Relaxed structures: PtO2 on BiTeCl

In the stack, the two sheets are strained by up to about 3% to share a cell.

The stack (Bi4Cl4O14Pt7Te4), relaxed in r2SCAN+rVV10:
33
Lattice="8.3725 0 0 -4.1862 7.2508 0 0 0 22.1616" pbc="T T F"
Te 2.093 1.208 6.975
Te 6.282 1.209 6.975
Te 0 4.834 6.973
Te 4.186 4.834 6.975
Bi 0 0.002 8.767
Bi -2.089 3.626 8.763
Bi 2.093 3.625 8.764
Bi -0.001 7.249 8.767
Cl 0 2.412 10.428
Cl 4.179 2.413 10.391
Cl -2.083 6.046 10.422
Cl 2.094 6.048 10.424
O 6.888 0.52 13.29
O 1.51 1.55 13.291
O 4.499 2.59 13.315
O -0.89 3.625 13.294
O 2.107 4.653 13.295
O -3.285 5.689 13.299
O -0.288 6.732 13.288
Pt 0.309 0.17 14.208
Pt 3.3 1.204 14.214
Pt 6.292 2.242 14.218
Pt 0.908 3.277 14.209
Pt 3.897 4.313 14.222
Pt -1.485 5.35 14.21
Pt 1.506 6.385 14.205
O 5.097 0.856 15.132
O -0.285 1.895 15.129
O 2.697 2.928 15.135
O 5.696 3.971 15.138
O 0.31 5.005 15.127
O 3.297 6.045 15.13
O -2.085 7.075 15.129
